Relaxed structures: Ge0.9375Sn0.0625/MgS0.75Se0.125Te0.125 on In0.3125Ga0.6875As(110)

Each layer is strained to the substrate's lattice, and an alloy is one quasirandom cell.

Bulk MgS0.75Se0.125Te0.125, strained in its (110) plane (16 Mg, 12 S, 2 Se and 2 Te atoms), relaxed in r2SCAN+rVV10:
32
Lattice="8.184 0 0 0 11.574 0 0 0 8.1786" pbc="T T T"
Mg 0.007 5.843 1.036
Mg 0.006 11.522 1.033
S 2.008 4.379 1.066
S 6.18 4.384 1.074
Mg 4.091 5.74 1.091
S 1.998 10.097 1.059
S 6.187 10.083 1.062
Mg 4.089 11.35 1.185
Mg 6.142 2.722 2.898
S 0.017 1.375 3.031
S 4.073 1.365 3.037
Mg 2.037 2.808 2.987
S 0.015 7.295 3.026
S 4.075 7.32 3.015
Mg 2.014 8.682 3.041
Mg 6.167 8.661 3.066
Mg 4.093 11.402 4.951
Mg 8.182 0.006 5.101
Se 2.018 4.359 5.056
Te 6.164 4.367 5.068
Mg 0.109 6.028 5.11
Mg 3.982 5.968 5.054
S 1.997 10.098 5.065
S 6.186 10.093 5.076
S 0.027 1.371 7.193
Te 4.066 1.376 7.186
Mg 1.878 2.998 7.217
S 0.021 7.317 7.203
Se 4.073 7.313 7.217
Mg 6.196 8.749 7.159
Mg 1.988 8.792 7.165
Mg 6.307 2.892 7.33

A superlattice of the two layers (60 Ge, 32 Mg, 24 S, 4 Se, 4 Sn and 4 Te atoms), relaxed in r2SCAN:
128
Lattice="8.184 0 0 0 11.574 0 0 0 32.4251" pbc="T T T"
Ge 2.012 4.497 0.913
Ge 6.161 10.236 0.935
Ge 6.172 4.518 0.989
Ge 2.026 10.225 1.024
Ge 4.073 5.846 1.145
Ge 0.021 5.937 1.128
Ge 0.009 0.076 1.194
Ge 4.089 11.555 1.282
Ge 0.018 1.775 3.014
Ge 4.076 1.755 3.001
Ge 2.056 3.189 2.992
Ge 6.128 3.165 3.05
Ge 0.017 7.497 3.014
Ge 4.076 7.475 3.015
Ge 6.143 8.846 2.954
Ge 2.042 8.927 3.098
Ge 8.18 5.92 4.916
Ge 0.085 0.317 5.019
Ge 4.007 0.376 5.026
Ge 2.068 4.563 5.038
Ge 4.093 6.028 5.038
Sn 6.109 10.414 5.032
Ge 6.113 4.56 5.066
Ge 2.076 10.431 5.063
Sn 0.012 7.471 7.023
Ge 0.016 1.722 7.052
Ge 4.075 1.733 7.074
Ge 6.139 3.135 7.085
Ge 2.044 3.159 7.085
Ge 4.071 7.48 7.062
Ge 2.128 9.009 7.075
Ge 6.045 8.929 7.154
Ge 0.001 0.241 9.048
Ge 4.088 0.26 9.067
Ge 2.055 4.577 9.096
Ge 6.124 4.574 9.099
Ge 0.012 5.941 9.124
Ge 4.073 6.012 9.053
Ge 2.06 10.405 9.098
Ge 6.121 10.395 9.107
Ge 0.016 1.718 11.039
Ge 4.074 1.716 11.036
Ge 0.013 7.461 11.043
Ge 4.077 7.467 11.041
Ge 6.137 8.845 11.028
Ge 2.061 3.134 11.08
Ge 6.12 3.109 11.087
Ge 2.047 8.92 11.088
Ge 4.006 0.35 13.048
Ge 8.177 5.99 13
Ge 0.09 0.336 13.069
Ge 2.054 4.613 13.077
Ge 6.122 4.61 13.056
Ge 4.091 6.062 13.07
Ge 2.06 10.425 13.081
Sn 6.13 10.413 13.126
Ge 6.137 2.988 14.931
Ge 2.044 3.015 14.995
Ge 2.103 8.806 14.967
Ge 4.077 1.606 15.146
Ge 6.064 8.721 15.119
Ge 0.012 1.602 15.171
Ge 4.052 7.316 15.204
Sn 0.027 7.237 15.285
S 6.105 4.102 17.072
S 2.062 9.985 17.067
Mg 0.004 11.371 17.098
Mg 4.089 11.391 17.058
S 2.075 4.097 17.172
Mg 4.073 5.59 17.185
S 6.12 9.967 17.173
Mg 0.008 5.445 17.373
Mg 6.133 2.411 18.893
S 4.073 1.106 19.12
Mg 2.056 2.511 19.08
S 4.074 7.118 19.13
Mg 6.154 8.437 19.136
Mg 2.037 8.485 19.057
S 0.023 1.12 19.162
S 0.026 7.11 19.187
Te 6.178 4.139 21.018
Mg 4.098 11.133 21.009
Se 2.004 4.142 21.088
Mg 3.985 5.727 21.127
S 1.999 9.854 21.112
S 6.193 9.854 21.144
Mg 0.105 5.825 21.234
Mg 0.003 11.327 21.197
Te 4.074 1.155 23.212
Mg 1.881 2.759 23.237
Mg 1.993 8.543 23.21
Mg 6.199 8.513 23.214
S 0.028 1.147 23.252
Mg 6.314 2.674 23.31
S 0.019 7.085 23.312
Se 4.081 7.073 23.277
S 6.175 4.142 25.249
S 2.011 4.143 25.252
Mg 4.09 5.498 25.316
Mg 0.005 5.584 25.295
S 2.005 9.873 25.258
S 6.185 9.871 25.259
Mg 0.013 11.295 25.264
Mg 4.088 11.134 25.393
Mg 6.139 2.478 27.065
Mg 2.036 2.571 27.152
S 4.077 7.077 27.237
Mg 2.022 8.442 27.221
Mg 6.161 8.413 27.222
S 0.019 1.15 27.252
S 4.068 1.137 27.257
S 0.015 7.066 27.253
Se 2.013 4.148 29.174
Te 6.165 4.123 29.227
S 1.999 9.877 29.215
S 6.181 9.881 29.184
Mg 4.09 11.163 29.161
Mg 3.989 5.721 29.275
Mg 0.097 5.796 29.333
Mg 8.181 11.332 29.303
Mg 1.845 2.834 31.349
Mg 6.215 8.63 31.3
S 0.036 1.155 31.419
Te 4.075 1.237 31.376
S 0.016 7.148 31.414
Se 4.08 7.174 31.408
Mg 1.972 8.662 31.361
Mg 6.353 2.728 31.549
